Relaxed point defects in SrB2S4 (P21/c)

Each is one defect in a periodic cell, named by the atoms that it adds and removes. Nearby atoms may have rearranged, and its site needn't be the most stable one. Unless it was free, the lattice is the bulk crystal's, which may come from another functional.

One S vacancy (B24S47Sr12, charge +2), loosely relaxed in r2SCAN:
83
Lattice="-8.6321 0 5.7087 2.2705 0 11.5153 0 14.204 0" pbc="T T T"
S -1.626 3.328 2.842
S -0.467 10.692 2.923
S -4.62 4.328 3.203
B -4.659 8.303 3.259
S -3.076 7.228 3.718
S -3.898 1.41 3.836
B -3.236 3.21 3.898
Sr -2.816 12.804 3.94
Sr -0.515 5.445 4.723
S -5.855 8.496 4.747
B -6.466 10.314 4.695
B -0.105 10.826 4.694
S -6.59 0.057 4.92
S -0.089 0.096 4.972
B -5.045 1.184 5.348
S -5.059 11.391 5.409
S -2.726 3.672 5.718
S -8.053 10.447 5.793
S -1.535 10.559 5.767
S -5.74 2.77 6.076
S 0.808 2.799 6.115
B -5.738 12.988 6.148
B 0.781 13.055 6.208
S -4.185 14.098 6.584
S -4.971 5.674 6.718
B -4.326 3.848 6.772
Sr -3.685 8.525 6.76
Sr -8.076 1.444 7.428
Sr -1.548 1.48 7.534
B -7.509 10.967 7.558
B -1.01 11 7.617
S -1.114 6.991 7.712
S -6.904 12.769 7.663
S -0.361 12.793 7.703
S -7.64 7.105 7.864
B -6.112 5.861 8.234
B 0.447 5.908 8.219
S 0.389 9.866 8.241
S -6.066 9.949 8.356
S -3.773 3.393 8.571
B -6.418 8.233 8.596
S -2.642 10.814 8.611
S -6.8 4.312 8.963
S -0.227 4.314 8.954
B -0.316 8.29 8.977
S -5.214 7.179 9.467
S 1.252 7.213 9.461
S -6.001 1.426 9.566
S 0.576 1.416 9.628
B -5.358 3.232 9.638
B 1.191 3.236 9.67
Sr -4.743 12.845 9.73
Sr 1.705 12.752 9.84
Sr -2.519 5.54 10.392
S -1.532 8.496 10.439
B -2.13 10.324 10.431
S -2.175 0.115 10.645
B -7.15 1.208 11.072
B -0.609 1.2 11.109
S -7.179 11.442 11.078
S -0.701 11.393 11.136
S -4.803 3.719 11.428
S 1.727 3.719 11.479
S -3.73 10.48 11.509
S -1.295 2.79 11.844
B -1.369 12.994 11.874
S -6.29 14.13 12.308
S 0.195 14.079 12.349
S -6.995 5.716 12.443
B -6.387 3.875 12.501
B 0.134 3.85 12.55
S -0.451 5.683 12.529
Sr 0.521 8.566 12.545
Sr -5.831 8.539 12.68
Sr -3.663 1.485 13.22
B -3.172 10.964 13.322
S -2.578 12.788 13.342
S -3.209 7.007 13.538
B -1.643 5.909 14.003
S -1.738 9.904 14.028
S -5.85 3.389 14.301
S -4.761 10.814 14.412
Sr -4.718 5.588 16.047

One S vacancy (B24S47Sr12, charge -2), relaxed in r2SCAN:
83
Lattice="-8.6321 0 5.7087 2.2705 0 11.5153 0 14.204 0" pbc="T T T"
Sr -1.699 8.549 1.125
S -1.51 3.378 2.83
S -0.601 10.825 2.882
B -4.743 8.295 3.215
S -4.58 4.266 3.287
S -3.172 7.225 3.685
B -3.043 3.289 3.995
Sr -2.748 12.814 3.965
S -3.667 1.488 4.228
Sr -0.392 5.567 4.583
Sr -6.979 5.779 4.625
B -6.563 10.39 4.614
S -6.865 0.026 4.689
S -5.915 8.589 4.696
B -0.046 10.354 4.689
S 0.563 8.531 4.757
S -0.04 0.085 4.925
S -5.183 11.51 5.3
S -2.578 3.918 5.74
S -8.173 10.477 5.693
S -1.645 10.516 5.751
B -5.943 13.13 5.95
B -4.186 1.559 6.055
S 0.879 2.783 6.106
B 0.757 13.007 6.152
S -4.969 5.844 6.665
S -4.343 14.041 6.721
B -3.801 2.903 6.804
Sr -3.875 8.529 6.827
Sr -7.235 1.766 7.006
Sr -1.473 1.422 7.366
B -7.647 11.001 7.492
S -7.052 12.819 7.527
B -1.088 10.958 7.561
S -0.438 12.763 7.636
S -7.788 6.975 7.799
S -1.131 6.973 7.783
B -6.046 5.956 8.121
B 0.458 5.915 8.236
S -6.235 9.888 8.191
S 0.331 9.87 8.246
S -3.605 3.274 8.645
S -2.685 10.786 8.621
S -6.648 4.286 8.866
S -0.21 4.333 8.982
B -6.905 8.294 8.962
B -0.331 8.285 9.001
S 1.269 7.24 9.457
S -5.311 7.253 9.453
S -5.93 1.401 9.606
S 0.522 1.441 9.633
B -5.247 3.197 9.636
Sr -4.898 12.75 9.619
B 1.196 3.243 9.677
Sr 1.624 12.758 9.806
Sr -2.607 5.595 10.318
B -2.145 10.334 10.43
S -1.512 8.509 10.494
S -2.225 0.125 10.671
B -7.113 1.169 11.084
B -0.642 1.182 11.138
S -7.233 11.406 11.09
S -0.739 11.413 11.129
S -4.733 3.673 11.467
S 1.752 3.756 11.466
S -3.753 10.513 11.471
S -1.275 2.773 11.911
B -1.4 13.022 11.87
S -6.29 14.07 12.307
S 0.158 14.068 12.36
B -6.337 3.855 12.51
S -6.98 5.681 12.461
S -0.541 5.657 12.508
Sr -5.935 8.583 12.522
B 0.16 3.848 12.587
B -3.229 10.975 13.291
S -2.569 12.777 13.368
S -3.303 6.944 13.541
Sr -3.548 1.467 13.587
B -1.719 5.873 14.012
S -1.81 9.871 13.962
S -5.825 3.41 14.34
S -4.845 10.812 14.314

One S vacancy (B24S47Sr12, charge +1, atomic moments summing to 0.4 μB), loosely relaxed in r2SCAN:
83
Lattice="-8.6321 0 5.7087 2.2705 0 11.5153 0 14.204 0" pbc="T T T"
S -1.619 3.354 2.843
S -0.475 10.694 2.915
S -4.63 4.317 3.191
B -4.675 8.289 3.257
S -3.096 7.206 3.71
S -3.854 1.404 3.859
B -3.232 3.221 3.898
Sr -2.713 12.701 3.988
Sr -0.521 5.519 4.694
B -6.479 10.318 4.685
B -0.004 10.54 4.713
S -5.848 8.507 4.758
S -6.595 0.087 4.912
S -0.06 0.083 4.934
B -5.03 1.189 5.353
S -5.067 11.409 5.383
S -2.732 3.722 5.716
S -1.52 10.439 5.781
S -8.066 10.452 5.776
S -5.726 2.783 6.074
S 0.806 2.789 6.104
B -5.752 12.995 6.132
B 0.797 13.026 6.172
S -4.187 14.089 6.579
S -5.001 5.709 6.743
B -4.331 3.882 6.78
Sr -3.711 8.549 6.806
Sr -8.071 1.44 7.439
Sr -1.554 1.473 7.495
B -7.527 10.95 7.559
B -1.018 10.975 7.588
S -6.919 12.764 7.639
S -0.389 12.788 7.648
S -1.098 7.019 7.716
S -7.674 7.108 7.948
B 0.452 5.922 8.217
B -6.131 5.892 8.277
S -6.048 9.948 8.302
S 0.394 9.897 8.287
S -3.763 3.413 8.572
S -2.629 10.824 8.626
B -6.5 8.278 8.756
S -6.798 4.315 8.983
S -0.234 4.33 8.953
B -0.291 8.302 8.995
S 1.277 7.22 9.445
S -5.208 7.196 9.512
S -5.981 1.428 9.569
S 0.55 1.423 9.607
B -5.349 3.238 9.642
B 1.178 3.241 9.663
Sr -4.785 12.809 9.733
Sr 1.692 12.731 9.789
Sr -2.534 5.579 10.4
B -2.105 10.335 10.437
S -1.502 8.504 10.461
S -2.188 0.104 10.664
B -7.135 1.199 11.073
B -0.618 1.195 11.103
S -7.169 11.414 11.104
S -0.682 11.406 11.144
S -4.796 3.709 11.438
S 1.723 3.714 11.472
S -3.697 10.497 11.513
S -1.295 2.788 11.844
B -1.36 12.997 11.893
S -6.275 14.125 12.311
S 0.209 14.09 12.333
S -7.005 5.711 12.432
B -6.394 3.873 12.491
B 0.13 3.858 12.545
S -0.468 5.685 12.511
Sr -5.989 8.666 12.454
Sr 0.554 8.579 12.581
Sr -3.647 1.472 13.25
B -3.159 10.955 13.333
S -2.537 12.776 13.385
S -3.233 7.009 13.532
B -1.67 5.91 13.984
S -1.732 9.886 14.033
S -5.862 3.396 14.296
S -4.764 10.779 14.389
Sr -4.72 5.628 16.018

One S vacancy (B24S47Sr12, charge -1, atomic moments summing to 0.5 μB), loosely relaxed in r2SCAN:
83
Lattice="-8.6321 0 5.7087 2.2705 0 11.5153 0 14.204 0" pbc="T T T"
Sr -1.683 8.556 1.115
S -1.549 3.396 2.823
S -0.571 10.813 2.879
B -4.708 8.32 3.236
S -4.593 4.288 3.287
S -3.141 7.231 3.69
B -3.084 3.297 3.972
Sr -2.765 12.738 3.984
S -3.729 1.496 4.199
Sr -0.35 5.616 4.545
B -6.539 10.409 4.623
Sr -6.984 5.784 4.658
S 0.613 8.532 4.749
S -5.864 8.617 4.724
B -0.02 10.344 4.685
S -0.089 0.104 4.91
S -6.903 0.154 4.85
S -5.184 11.568 5.295
S -2.532 3.897 5.72
S -8.146 10.49 5.698
S -1.618 10.491 5.755
B -4.12 1.554 6.016
B -5.941 13.174 5.982
S 0.853 2.787 6.082
B 0.765 13.006 6.123
S -4.958 5.784 6.648
S -4.299 14.074 6.735
B -3.73 2.951 6.778
Sr -3.822 8.478 6.859
Sr -8.069 1.423 7.324
Sr -1.378 1.404 7.488
B -7.608 10.974 7.501
B -1.061 10.948 7.561
S -7.004 12.793 7.576
S -0.408 12.759 7.617
S -7.757 6.987 7.763
S -1.119 6.982 7.778
B -6.047 5.926 8.102
B 0.457 5.906 8.219
S -6.188 9.876 8.188
S 0.363 9.871 8.249
S -3.616 3.276 8.613
S -2.658 10.796 8.622
S -6.684 4.26 8.809
B -6.864 8.287 8.949
S -0.218 4.321 8.968
B -0.309 8.288 9.002
S -5.293 7.214 9.431
S 1.276 7.218 9.448
S -6.014 1.393 9.508
B -5.304 3.17 9.572
S 0.573 1.439 9.667
B 1.202 3.259 9.679
Sr -4.853 12.752 9.658
Sr 1.644 12.725 9.766
Sr -2.612 5.615 10.315
B -2.117 10.34 10.43
S -1.487 8.515 10.497
S -2.198 0.132 10.662
B -7.137 1.184 11.041
B -0.638 1.209 11.137
S -7.215 11.418 11.07
S -0.713 11.431 11.137
S -4.767 3.63 11.41
S 1.744 3.767 11.473
S -3.722 10.515 11.478
S -1.297 2.786 11.903
B -1.393 13.024 11.876
S -6.295 14.098 12.262
S -6.985 5.678 12.437
S 0.167 14.098 12.382
B -6.353 3.853 12.483
S -0.551 5.679 12.499
Sr -5.91 8.571 12.531
B 0.136 3.877 12.558
B -3.205 10.982 13.295
S -2.568 12.799 13.367
Sr -3.632 1.469 13.572
S -3.283 6.975 13.567
B -1.707 5.896 14.019
S -1.777 9.899 13.979
S -5.833 3.428 14.321
S -4.82 10.809 14.318

One Sr vacancy (B24S48Sr11, charge -2), loosely relaxed in r2SCAN:
83
Lattice="-8.6321 0 5.7087 2.2705 0 11.5153 0 14.204 0" pbc="T T T"
Sr -1.658 8.568 1.111
S -1.576 3.37 2.832
S -0.491 10.83 2.912
S -4.618 4.34 3.22
B -4.699 8.276 3.219
S -3.105 7.221 3.664
S -3.822 1.464 3.858
B -3.166 3.273 3.878
Sr -2.648 12.838 3.931
Sr -0.447 5.569 4.583
Sr -6.966 5.509 4.694
S -5.872 8.485 4.714
B -6.48 10.311 4.668
B 0.05 10.369 4.727
S -6.482 0.077 4.774
S 0.653 8.533 4.777
S -0.078 0.048 4.995
B -5.021 1.231 5.338
S -5.051 11.388 5.36
S -2.65 3.719 5.705
S -8.076 10.442 5.743
S -1.547 10.567 5.788
S -5.711 2.797 6.103
S 0.805 2.777 6.089
B -5.742 13.001 6.072
B 0.797 13.023 6.211
S -4.171 14.089 6.556
B -4.261 3.838 6.757
S -4.83 5.697 6.751
Sr -3.765 8.615 6.835
Sr -1.536 1.425 7.463
B -7.522 10.998 7.533
S -6.988 12.823 7.513
B -1.008 10.98 7.619
S -7.601 7.02 7.775
S -1.154 6.979 7.785
S -0.307 12.764 7.755
B -6.013 5.934 8.238
B 0.426 5.893 8.221
S 0.376 9.843 8.288
S -6.115 9.917 8.253
S -3.73 3.334 8.575
S -2.634 10.825 8.643
S -0.257 4.308 8.953
S -6.711 4.369 8.95
B -6.782 8.328 9.001
B -0.314 8.264 9.02
S -5.183 7.277 9.448
S -6.084 1.431 9.476
S 1.266 7.185 9.457
S 0.506 1.426 9.615
B -5.357 3.185 9.613
Sr -4.894 12.829 9.645
B 1.161 3.244 9.694
Sr 1.749 12.863 9.969
Sr -2.601 5.571 10.362
S -1.491 8.508 10.513
B -2.114 10.333 10.45
S -2.235 0.106 10.647
B -7.147 1.198 11.012
B -0.653 1.186 11.122
S -7.156 11.427 11.147
S -0.696 11.414 11.135
S -4.806 3.658 11.442
S 1.711 3.684 11.472
S -3.724 10.514 11.496
S -1.313 2.786 11.861
B -1.371 13.013 11.871
S -6.263 14.131 12.282
S 0.156 14.085 12.345
S -7.02 5.675 12.441
B -6.401 3.841 12.502
S -0.507 5.675 12.472
B 0.144 3.838 12.557
Sr -5.896 8.568 12.594
Sr -3.659 1.437 13.265
B -3.182 10.966 13.312
S -2.53 12.765 13.374
S -3.269 6.975 13.518
B -1.679 5.907 13.958
S -1.763 9.864 13.987
S -5.873 3.373 14.315
S -4.777 10.811 14.388

One Sr vacancy (B24S48Sr11, charge -1, atomic moments summing to 0.7 μB), loosely relaxed in r2SCAN:
83
Lattice="-8.6321 0 5.7087 2.2705 0 11.5153 0 14.204 0" pbc="T T T"
Sr -1.67 8.588 1.116
S -1.589 3.333 2.834
S -0.489 10.827 2.911
S -4.621 4.342 3.238
B -4.701 8.288 3.226
S -3.106 7.234 3.68
S -3.884 1.483 3.879
B -3.178 3.274 3.895
Sr -2.655 12.82 3.912
Sr -0.454 5.578 4.547
S -5.874 8.494 4.719
B -6.481 10.318 4.678
B 0.051 10.367 4.724
S -6.455 0.047 4.808
S 0.649 8.528 4.774
S -0.077 0.049 4.976
B -5.017 1.173 5.41
S -5.032 11.37 5.374
S -2.64 3.709 5.713
S -8.075 10.443 5.754
S -1.545 10.567 5.785
S -5.677 2.799 6.131
S 0.808 2.79 6.052
B -5.72 12.966 6.101
B 0.793 13.022 6.2
S -4.151 14.073 6.593
S -4.861 5.7 6.704
B -4.231 3.875 6.766
Sr -3.755 8.631 6.82
Sr -1.48 1.416 7.486
B -7.518 10.985 7.541
S -6.978 12.812 7.526
B -1.007 10.98 7.615
S -0.303 12.764 7.749
S -7.609 7.016 7.762
S -1.168 6.979 7.785
B -6.025 5.934 8.204
B 0.409 5.891 8.212
S 0.376 9.848 8.292
S -6.107 9.903 8.263
S -3.714 3.353 8.568
S -2.63 10.83 8.645
S -6.706 4.323 8.87
S -0.255 4.296 8.945
B -6.788 8.315 9.003
B -0.327 8.27 9.016
S -5.206 7.227 9.44
S -6.054 1.418 9.467
S 1.246 7.178 9.456
S 0.541 1.417 9.637
B -5.344 3.178 9.586
B 1.169 3.245 9.694
Sr -4.887 12.799 9.669
Sr 1.732 12.825 9.984
Sr -2.569 5.599 10.382
S -1.497 8.507 10.514
B -2.114 10.336 10.453
S -2.227 0.112 10.646
B -7.149 1.194 10.996
B -0.645 1.191 11.127
S -7.155 11.427 11.143
S -0.698 11.416 11.146
S -4.816 3.684 11.407
S 1.724 3.709 11.471
S -3.724 10.512 11.499
S -1.311 2.794 11.857
B -1.372 13.018 11.877
S -6.273 14.144 12.271
S -7.039 5.681 12.427
S 0.148 14.093 12.36
B -6.41 3.856 12.481
S -0.495 5.671 12.51
B 0.149 3.836 12.56
Sr -5.905 8.586 12.608
Sr -3.667 1.435 13.215
B -3.188 10.969 13.316
S -2.546 12.772 13.371
S -3.268 6.979 13.527
B -1.681 5.919 13.986
S -1.765 9.875 13.995
S -5.873 3.384 14.295
S -4.776 10.824 14.403
Sr -4.765 5.614 16.146

One B vacancy (B23S48Sr12, charge -3), relaxed in r2SCAN:
83
Lattice="-8.6321 0 5.7087 2.2705 0 11.5153 0 14.204 0" pbc="T T T"
Sr -1.279 8.48 1.569
S -1.617 3.421 2.798
S -0.546 11.048 2.924
S -4.648 4.31 3.187
B -4.685 8.293 3.282
S -3.169 7.144 3.726
S -3.802 1.444 3.817
B -3.2 3.269 3.876
Sr -2.741 12.759 3.986
Sr -0.386 5.729 4.425
S 0.241 8.506 4.605
Sr -7 5.69 4.697
B -6.51 10.349 4.682
B -0.137 10.319 4.714
S -6.608 0.251 4.797
S -5.802 8.565 4.807
S -0.045 0.055 4.96
B -4.994 1.247 5.294
S -5.139 11.54 5.298
S -2.62 3.729 5.679
S -8.081 10.499 5.78
S -1.707 10.617 5.846
B -5.814 13.111 6.039
S 0.861 2.702 6.107
S -5.637 2.828 6.059
B 0.77 12.951 6.208
S -4.187 14.134 6.511
S -4.826 5.686 6.727
B -4.208 3.894 6.775
Sr -3.945 8.561 7.157
Sr -1.523 1.455 7.468
Sr -7.986 1.643 7.49
S -7.722 6.561 7.479
S -7.054 12.979 7.471
B -1.026 10.949 7.626
B -7.491 11.083 7.586
S -0.382 12.775 7.721
S -1.139 7.019 7.88
B -6.057 5.934 8.237
B 0.431 5.904 8.214
S 0.428 9.853 8.239
S -6.091 10.127 8.3
S -3.677 3.336 8.576
S -2.56 10.755 8.753
S -6.674 4.238 8.94
S -0.254 4.291 8.934
B -0.213 8.282 9.079
S 1.331 7.147 9.412
S -5.06 6.999 9.516
S -5.894 1.348 9.608
S 0.533 1.395 9.597
B 1.156 3.219 9.641
Sr -4.962 12.52 9.58
B -5.278 3.184 9.659
Sr 1.718 12.683 9.805
Sr -2.602 5.673 10.317
B -1.988 10.312 10.545
S -2.23 0.129 10.683
S -1.223 8.553 10.681
B -7.08 1.116 11.093
B -0.648 1.204 11.101
S -7.267 11.354 11.134
S -0.641 11.484 11.215
S 1.684 3.714 11.431
S -4.762 3.664 11.474
S -3.631 10.457 11.546
S -1.321 2.803 11.825
B -1.374 13.05 11.914
Sr -6.061 8.551 11.988
S -6.253 14.005 12.309
S -7.083 5.641 12.383
S 0.195 14.157 12.358
B -6.389 3.845 12.487
B 0.095 3.895 12.509
S -0.526 5.706 12.477
Sr -3.664 1.46 13.253
B -3.149 10.932 13.359
S -2.557 12.784 13.398
S -3.286 7.021 13.564
B -1.726 5.923 13.967
S -1.709 9.875 14.054
S -5.863 3.409 14.313
S -4.776 10.72 14.36

One B vacancy (B23S48Sr12, charge -2, atomic moments summing to 0.7 μB), relaxed in r2SCAN:
83
Lattice="-8.6321 0 5.7087 2.2705 0 11.5153 0 14.204 0" pbc="T T T"
Sr -1.389 8.481 1.367
S -1.622 3.421 2.805
S -0.599 11.039 2.904
S -4.645 4.315 3.195
B -4.676 8.295 3.291
S -3.134 7.164 3.716
S -3.81 1.433 3.831
B -3.204 3.263 3.886
Sr -2.763 12.743 4.054
Sr -0.37 5.75 4.413
S 0.586 8.656 4.486
Sr -7.005 5.654 4.71
B -6.5 10.336 4.715
B -0.066 10.397 4.684
S -6.584 0.161 4.838
S -5.818 8.542 4.81
S -0.077 0.118 4.948
B -4.999 1.219 5.31
S -5.111 11.454 5.421
S -2.634 3.741 5.681
S -8.106 10.533 5.761
S -1.645 10.478 5.81
S 0.851 2.746 6.102
S -5.653 2.802 6.064
B -5.784 13.068 6.101
B 0.732 13.02 6.189
S -4.181 14.12 6.549
S -4.851 5.677 6.729
B -4.226 3.883 6.773
Sr -3.966 8.508 7.162
Sr -1.537 1.49 7.453
Sr -8.004 1.598 7.504
S -7.754 6.582 7.492
B -1.034 10.936 7.591
B -7.584 11.074 7.583
S -6.992 12.916 7.564
S -0.465 12.787 7.661
S -1.094 7.054 7.79
B -6.077 5.938 8.241
B 0.445 5.919 8.196
S 0.437 9.894 8.244
S -6.272 9.981 8.365
S -3.69 3.334 8.571
S -2.591 10.75 8.712
S -6.687 4.241 8.94
S -0.248 4.322 8.932
B -0.208 8.303 9.034
S 1.344 7.183 9.395
S -5.07 7.003 9.526
S -5.901 1.357 9.617
S 0.517 1.406 9.577
B 1.152 3.227 9.637
B -5.284 3.192 9.66
Sr -4.912 12.58 9.677
Sr 1.677 12.705 9.733
Sr -2.611 5.645 10.298
B -2.013 10.31 10.515
S -1.276 8.535 10.609
S -2.228 0.109 10.683
B -7.1 1.16 11.093
B -0.643 1.195 11.091
S -7.263 11.445 11.13
S -0.648 11.462 11.185
S 1.68 3.694 11.436
S -4.757 3.669 11.471
S -3.633 10.457 11.554
S -1.321 2.787 11.828
B -1.359 13.035 11.908
Sr -5.926 8.504 12.236
S -6.291 14.059 12.341
S 0.214 14.137 12.327
S -7.058 5.656 12.381
B -6.379 3.855 12.486
B 0.094 3.881 12.512
S -0.541 5.692 12.464
Sr -3.656 1.468 13.254
B -3.128 10.94 13.369
S -2.53 12.781 13.406
S -3.269 7.026 13.571
B -1.709 5.918 13.969
S -1.7 9.876 14.064
S -5.865 3.412 14.312
S -4.745 10.753 14.395

One interstitial S atom (B24S49Sr12, charge -2), relaxed in r2SCAN:
85
Lattice="-8.6321 0 5.7087 2.2705 0 11.5153 0 14.204 0" pbc="T T T"
Sr -1.529 8.387 1.207
S -1.758 3.352 2.706
S -0.484 10.779 2.952
S -4.737 4.23 3.155
B -4.642 8.216 3.282
S -3.106 7.044 3.64
B -3.278 3.2 3.83
S -3.757 1.341 3.863
Sr -2.615 12.635 4.12
Sr -0.179 5.502 4.3
B -6.439 10.275 4.731
S -6.572 0.092 4.812
S -0.071 0.09 4.825
S -5.787 8.466 4.8
S 0.806 8.562 4.832
B 0.103 10.321 4.773
B -4.968 1.143 5.304
S -5.062 11.413 5.414
S -2.665 3.757 5.592
S -8.054 10.432 5.78
S -1.499 10.416 5.854
S -5.638 2.723 6.029
S 0.772 2.849 5.963
B -5.782 13.003 6.091
B 0.786 13.064 6.12
S -4.186 14.041 6.569
B -4.223 3.836 6.735
S -4.84 5.643 6.709
Sr -3.793 8.577 7.044
Sr -1.6 1.459 7.198
Sr -8.12 1.605 7.263
S -7.79 4.577 7.41
S -7.035 12.887 7.528
B -7.545 11.025 7.571
B -0.949 10.961 7.638
S -0.388 12.808 7.616
S -1.052 7.115 7.788
B -6.347 5.605 7.906
S -7.221 7.321 7.885
B 0.426 5.9 8.213
S -6.038 10.174 8.326
S 0.492 9.922 8.361
S -3.634 3.241 8.521
S -2.532 10.828 8.721
S -0.408 4.325 8.801
B -0.212 8.311 9.087
B -6.431 8.508 9.167
S 0.272 1.316 9.408
S -6.092 1.607 9.411
B 0.903 3.118 9.475
S 1.297 7.141 9.516
S -5.842 5.07 9.634
Sr -4.873 12.754 9.649
B -5.176 3.29 9.699
S -4.718 8.035 9.807
Sr 1.663 12.671 9.784
Sr -2.882 5.72 10.177
B -2.007 10.34 10.537
S -1.359 8.531 10.604
S -2.3 14.139 10.727
B -7.174 1.269 10.93
B -0.774 1.113 11
S -7.149 11.472 11.148
S 1.431 3.558 11.219
S -0.591 11.409 11.24
S -4.712 3.436 11.594
S -3.592 10.595 11.608
S -1.491 2.667 11.755
B -1.31 12.984 11.956
S -6.301 0.008 12.179
S 0.227 14.154 12.244
S -0.706 5.586 12.342
B -0.076 3.769 12.393
B -6.404 3.808 12.48
S -6.992 5.668 12.466
Sr -5.75 8.572 12.595
Sr -3.673 1.316 13.365
B -3.041 10.962 13.413
S -2.364 12.754 13.539
S -3.293 6.98 13.58
B -1.768 5.823 13.913
S -1.656 9.809 14.081
S -6.028 3.243 14.274
S -4.669 10.788 14.443
Sr -4.819 5.421 16.197

One interstitial S atom (B24S49Sr12, charge -1, atomic moments summing to 0.7 μB), relaxed in r2SCAN:
85
Lattice="-8.6321 0 5.7087 2.2705 0 11.5153 0 14.204 0" pbc="T T T"
Sr -1.555 8.477 1.199
S -1.747 3.304 2.739
S -0.474 10.796 2.95
S -4.711 4.242 3.146
B -4.646 8.234 3.28
S -3.103 7.078 3.662
S -3.806 1.333 3.833
B -3.286 3.173 3.834
Sr -2.637 12.655 4.083
Sr -0.363 5.567 4.408
B -6.438 10.281 4.722
S -6.577 0.065 4.825
S -0.065 0.107 4.845
S -5.795 8.468 4.792
S 0.781 8.548 4.811
B 0.098 10.325 4.764
B -4.987 1.132 5.296
S -5.047 11.4 5.41
S -2.683 3.713 5.608
S -8.042 10.444 5.783
S -1.503 10.434 5.84
S -5.667 2.712 6.026
S 0.786 2.846 5.991
B -5.757 12.991 6.098
B 0.79 13.059 6.123
S -4.871 5.644 6.643
S -4.172 14.053 6.558
B -4.255 3.826 6.714
Sr -3.784 8.592 7.028
Sr -8.116 1.467 7.297
Sr -1.581 1.453 7.289
S -7.783 4.434 7.569
B -7.524 11.005 7.579
B -0.955 10.967 7.627
S -0.381 12.811 7.621
S -6.981 12.853 7.558
B -6.38 5.642 7.771
S -1.07 7.091 7.796
S -7.307 7.299 7.828
B 0.43 5.91 8.223
S 0.48 9.916 8.344
S -6.03 10.118 8.337
S -3.659 3.328 8.521
S -2.538 10.83 8.712
S -0.356 4.323 8.853
B -0.217 8.314 9.077
B -6.467 8.451 9.145
S -6.058 1.585 9.439
S 0.371 1.342 9.459
B 0.988 3.152 9.514
S -6.108 4.977 9.515
S 1.304 7.154 9.504
B -5.201 3.289 9.67
Sr -4.847 12.737 9.674
S -4.783 7.868 9.789
Sr 1.68 12.664 9.777
Sr -2.757 5.728 10.251
B -2.019 10.342 10.524
S -1.365 8.533 10.59
S -2.265 14.181 10.694
B -0.73 1.137 11.017
B -7.16 1.265 10.958
S -7.147 11.466 11.144
S -0.604 11.413 11.226
S 1.52 3.573 11.296
S -4.721 3.56 11.541
S -3.609 10.569 11.588
S -1.442 2.707 11.752
B -1.321 12.99 11.94
S -6.29 14.199 12.196
S 0.218 14.145 12.267
B -0.022 3.779 12.437
S -0.611 5.608 12.397
B -6.408 3.848 12.48
S -7.017 5.686 12.453
Sr -5.762 8.576 12.58
Sr -3.676 1.345 13.306
B -3.065 10.96 13.394
S -2.407 12.76 13.5
S -3.269 6.979 13.566
B -1.732 5.838 13.931
S -1.668 9.826 14.073
S -5.975 3.295 14.272
S -4.682 10.784 14.435
Sr -4.775 5.493 16.11

One interstitial Sr atom (B24S48Sr13, charge +2), loosely relaxed in r2SCAN:
85
Lattice="-8.6321 0 5.7087 2.2705 0 11.5153 0 14.204 0" pbc="T T T"
S -1.759 3.944 2.68
S -0.41 10.852 2.911
B -4.671 8.306 3.194
S -3.147 7.152 3.53
S -3.601 1.53 3.75
B -3.281 3.476 3.788
Sr -2.689 12.543 3.908
Sr -0.711 2.071 4.293
Sr -0.606 5.98 4.6
S -6.304 0.033 4.652
S -5.751 8.516 4.748
S 0.667 8.519 4.715
B -6.424 10.298 4.669
B 0.104 10.334 4.723
S 0.234 13.838 4.896
B -4.8 1.167 5.23
S -4.982 11.351 5.368
S -2.66 3.88 5.624
S -8.017 10.4 5.749
S -1.483 10.52 5.792
S -5.572 2.743 5.91
B -5.597 12.981 6.03
B 1.038 12.774 6.284
S 0.922 2.358 6.439
S -4.001 14.078 6.448
Sr -7.966 1.383 6.648
B -4.271 3.857 6.735
S -4.942 5.644 6.716
Sr -3.707 8.617 6.904
B -7.472 10.971 7.511
S -6.867 12.816 7.455
B -0.946 10.953 7.611
S -1.159 6.927 7.685
S -7.655 7.02 7.688
S -0.19 12.726 7.732
Sr -1.502 1.345 8.084
B 0.38 5.794 8.139
B -6.153 5.877 8.189
S -6.071 9.884 8.23
S 0.409 9.789 8.283
S -3.81 3.287 8.521
S -2.565 10.885 8.634
S -0.278 4.197 8.924
S -6.857 4.263 8.894
B -6.798 8.295 8.932
B -0.324 8.213 8.966
S -6.206 1.39 9.443
S 1.214 7.074 9.379
S -5.299 7.155 9.43
B -5.449 3.161 9.572
B 1.236 3.295 9.669
Sr -4.847 12.631 9.657
Sr 1.812 12.583 9.838
S 0.881 1.39 9.87
Sr -2.783 5.657 10.117
S -1.531 8.483 10.421
B -2.067 10.328 10.424
S -2.046 0.101 10.686
B -6.97 0.905 11.132
S -0.617 11.37 11.15
B -0.462 1.158 11.226
S -7.011 11.187 11.219
S -4.856 3.571 11.375
S 1.695 3.962 11.421
S -3.659 10.483 11.486
S -1.242 2.75 11.825
B -1.279 12.95 11.91
S -0.782 5.778 12.203
B 0.023 4.071 12.348
S -7.122 5.51 12.338
S -5.988 13.884 12.259
B -6.391 3.755 12.515
Sr 0.584 8.596 12.531
S 0.308 14.013 12.45
Sr -5.887 8.514 12.568
Sr -3.58 1.464 13.249
B -3.126 10.955 13.289
S -2.506 12.775 13.343
S -3.346 7.105 13.463
B -1.825 5.964 13.799
S -1.702 9.882 13.972
S -5.792 3.475 14.332
S -4.703 10.764 14.378
S -2.499 4.388 14.611
Sr -4.764 5.823 16.059
